Relaxed structures from a DFT study of one Mn atom on free-standing monolayer h-BN with a single N vacancy

They can include metastable forms and reference structures, such as a clean host or a free molecule. Learned potentials proposed many of the starting structures, and made any amorphous part.

A slab (B36MnN35), relaxed in r2SCAN+rVV10:
72
Lattice="14.9964 0 0 -7.4982 12.9873 0 0 0 14" pbc="T T F"
N -1.267 6.483 6.047
N 1.232 6.483 6.049
N 3.731 6.484 6.048
N 11.23 6.484 6.045
B -2.517 7.205 6.042
B -0.018 7.205 6.038
B 2.481 7.205 6.044
N -2.518 8.649 6.048
N -0.018 8.648 6.027
N 2.482 8.649 6.05
B -1.268 9.37 6.039
B 1.232 9.37 6.04
B -0.018 11.534 6.046
B 6.23 0.712 6.072
B 8.73 0.712 6.071
N 6.23 2.155 6.07
N 8.73 2.155 6.069
B 4.98 2.876 6.101
B 7.48 2.876 6.057
B 9.981 2.876 6.099
N 2.481 4.32 6.112
N 4.981 4.319 6.068
N 7.48 4.319 6.052
N 9.98 4.319 6.066
N 12.479 4.32 6.109
B -1.267 5.04 6.102
B 1.231 5.04 6.104
B 3.731 5.041 6.07
B 6.23 5.041 6.056
B 8.73 5.041 6.054
B 11.23 5.041 6.066
N 6.231 6.484 6.067
N 8.73 6.484 6.065
B 4.981 7.206 6.069
B 7.48 7.206 6.098
B 9.98 7.206 6.066
N 4.98 8.648 6.111
N 9.98 8.648 6.109
B -3.767 9.371 6.103
B 3.731 9.371 6.105
N -1.268 10.813 6.051
N 1.232 10.813 6.051
B -2.518 11.534 6.106
B 2.482 11.534 6.106
N -2.517 12.977 6.114
N -0.018 12.977 6.051
N 2.481 12.977 6.113
B 3.735 0.711 6.216
B 11.226 0.711 6.214
N 3.732 2.155 6.186
N 11.228 2.155 6.184
B 2.482 2.88 6.215
B 12.478 2.88 6.213
N -0.018 4.319 6.159
N 7.48 8.647 6.183
B 6.228 9.367 6.213
B 8.733 9.367 6.212
N -3.768 10.813 6.161
N 3.732 10.813 6.161
B -0.018 2.882 6.32
B -5.012 11.531 6.321
B 4.976 11.531 6.321
N 1.236 2.167 6.386
N 13.724 2.167 6.385
N 6.222 10.803 6.385
N 8.738 10.803 6.385
N -5.004 12.975 6.386
N 4.968 12.975 6.385
B 1.295 0.748 6.696
B 13.665 0.749 6.697
B 7.48 11.46 6.698
Mn 7.48 12.978 7.973

A slab (B36MnN35), relaxed in r2SCAN+rVV10:
72
Lattice="14.9964 0 0 -7.4982 12.9873 0 0 0 14" pbc="T T F"
Mn 7.481 12.979 6.024
B 1.297 0.749 7.3
B 13.665 0.748 7.3
B 7.48 11.461 7.299
N 1.237 2.167 7.613
N 13.724 2.167 7.612
N 6.222 10.803 7.611
N 8.738 10.803 7.611
N -5.003 12.976 7.613
N 4.967 12.975 7.612
B -0.018 2.882 7.677
B -5.012 11.532 7.678
B 4.976 11.531 7.677
B 3.735 0.711 7.788
B 11.226 0.711 7.786
N 3.732 2.155 7.819
N 11.228 2.155 7.815
B 2.482 2.88 7.787
B 12.478 2.88 7.784
N -0.018 4.319 7.838
N 7.48 8.647 7.813
B 6.228 9.368 7.784
B 8.732 9.368 7.783
N -3.768 10.813 7.839
N 3.731 10.813 7.839
B 6.23 0.712 7.937
B 8.73 0.712 7.936
N 6.23 2.155 7.939
N 8.73 2.155 7.937
B 4.98 2.876 7.906
B 9.981 2.876 7.902
N 2.481 4.32 7.89
N 4.981 4.319 7.937
N 9.98 4.319 7.933
N 12.479 4.32 7.886
B -1.267 5.04 7.894
B 1.231 5.04 7.896
B 3.731 5.041 7.934
B 6.23 5.041 7.948
B 8.73 5.041 7.946
B 11.23 5.041 7.93
N 6.231 6.484 7.934
N 8.73 6.484 7.932
B 4.981 7.206 7.932
B 7.48 7.207 7.9
B 9.98 7.206 7.929
N 4.98 8.648 7.888
N 9.98 8.648 7.886
B -3.767 9.371 7.894
B 3.731 9.371 7.896
B -2.518 11.534 7.898
B 2.482 11.534 7.898
N -2.517 12.977 7.893
N 2.481 12.977 7.891
B 7.48 2.876 7.95
N 7.48 4.319 7.952
N -1.267 6.483 7.95
N 1.232 6.483 7.952
N 3.731 6.484 7.954
N 11.23 6.484 7.95
B -2.517 7.205 7.955
B -0.018 7.205 7.962
B 2.481 7.205 7.958
N -2.518 8.649 7.951
N -0.018 8.648 7.976
N 2.482 8.649 7.953
B -1.268 9.37 7.963
B 1.232 9.37 7.963
N -1.268 10.813 7.954
N 1.232 10.813 7.955
B -0.018 11.534 7.961
N -0.018 12.977 7.958

A slab (B36MnN35), relaxed in r2SCAN+rVV10:
72
Lattice="14.9964 0 0 -7.4982 12.9873 0 0 0 14" pbc="T T F"
B 0.892 0.028 6.098
B 7.612 11.52 6.488
N -5.091 12.887 6.54
N 8.795 10.717 6.682
N 6.309 10.872 6.693
B -4.961 11.447 6.654
B 3.641 0.701 6.767
N 7.496 8.631 6.805
B 8.764 9.298 6.795
B 6.272 9.405 6.784
N -3.72 10.773 6.772
B -2.498 11.535 6.795
N -2.564 12.981 6.787
N 7.476 0.007 6.929
B 6.2 0.713 6.89
N 6.193 2.153 6.947
N 6.228 6.479 6.948
B 7.48 7.19 6.905
N 10.014 8.609 6.884
N 5.018 8.682 6.884
B -3.734 9.338 6.869
B -1.24 9.384 6.943
B 3.774 9.412 6.921
N -1.242 10.828 6.871
N 3.796 10.862 6.936
B 0.007 11.553 6.915
B 5.063 11.592 6.935
N 10.01 0.02 7.045
B 8.736 0.725 7.012
N 3.652 2.132 7.032
B 4.925 2.859 7.005
B 7.455 2.872 7.005
N 4.957 4.31 7.049
N 7.464 4.314 7.014
B 6.211 5.031 7.001
B 8.72 5.033 7.038
N 3.744 6.507 7.042
N 8.732 6.473 6.973
B 4.995 7.228 6.952
B 9.994 7.18 6.975
N -2.485 8.646 6.955
N 0.012 8.678 7.011
N 2.519 8.687 6.983
B 1.266 9.402 6.98
N 1.269 10.845 6.952
B 2.528 11.567 6.982
N 8.719 2.164 7.055
B 9.972 2.885 7.148
N 9.974 4.326 7.128
B 3.721 5.055 7.111
N 11.243 6.485 7.069
B -2.5 7.212 7.062
B 0.003 7.238 7.118
B 2.504 7.241 7.063
N 12.554 0.037 7.207
B 11.266 0.74 7.173
B 11.226 5.053 7.166
N -1.251 6.516 7.162
N 1.253 6.525 7.171
N 11.23 2.18 7.255
N 2.476 4.344 7.27
N 12.473 4.36 7.302
B -1.268 5.085 7.301
B 1.239 5.086 7.306
B 2.435 2.886 7.373
B 12.462 2.927 7.381
N -0.021 4.391 7.428
B 13.752 0.806 7.525
N -1.292 2.24 7.584
B -0.024 2.969 7.64
N 1.212 2.275 7.817
Mn 0.798 0.453 7.902
